Relaxed structures: WSi2N4 on PtSe2

In the stack, the two sheets are strained by up to about 3% to share a cell.

The stack (N28Pt4Se8Si14W7), relaxed in r2SCAN+rVV10:
61
Lattice="7.5202 0 0 -3.7601 6.5127 0 0 0 27.0627" pbc="T T F"
Se 0 2.171 7.04
Se 3.758 2.17 7.04
Se -1.88 5.429 7.04
Se 1.882 5.426 7.041
Pt 0 0 8.328
Pt 3.76 0 8.326
Pt -1.881 3.257 8.324
Pt 1.88 3.256 8.329
Se 1.883 1.083 9.616
Se 5.64 1.088 9.616
Se -0.004 4.34 9.611
Se 3.761 4.344 9.615
N 3.534 0.79 13.06
N 0.845 1.722 13.064
N 5.681 2.653 13.061
N 2.994 3.579 13.064
N 0.311 4.512 13.071
N -2.375 5.442 13.059
N 2.459 6.371 13.062
Si 1.921 0.481 13.573
Si -0.766 1.411 13.575
Si 4.07 2.341 13.575
Si 1.383 3.271 13.58
Si -1.301 4.202 13.577
Si 3.533 5.13 13.574
Si 0.848 6.063 13.578
N 1.922 0.48 15.304
N -0.765 1.411 15.305
N 4.07 2.34 15.306
N 1.384 3.271 15.308
N -1.302 4.202 15.306
N 3.533 5.131 15.304
N 0.847 6.064 15.307
W 0.31 0.17 16.577
W 5.144 1.101 16.578
W 2.458 2.03 16.578
W -0.227 2.961 16.578
W 4.607 3.891 16.578
W 1.922 4.822 16.578
W -0.765 5.752 16.578
N 1.921 0.48 17.849
N -0.764 1.41 17.849
N 1.385 3.271 17.85
N -1.301 4.202 17.85
N 3.533 5.132 17.849
N 0.847 6.063 17.85
N 4.07 2.341 17.85
Si 1.922 0.48 19.58
Si -0.764 1.41 19.579
Si 4.07 2.341 19.58
Si 1.385 3.272 19.58
Si -1.301 4.201 19.58
Si 3.533 5.132 19.58
Si 0.848 6.063 19.58
N 3.533 0.79 20.093
N 0.847 1.721 20.092
N 5.682 2.651 20.093
N 2.997 3.581 20.093
N 0.311 4.512 20.093
N -2.375 5.442 20.093
N 2.459 6.373 20.093
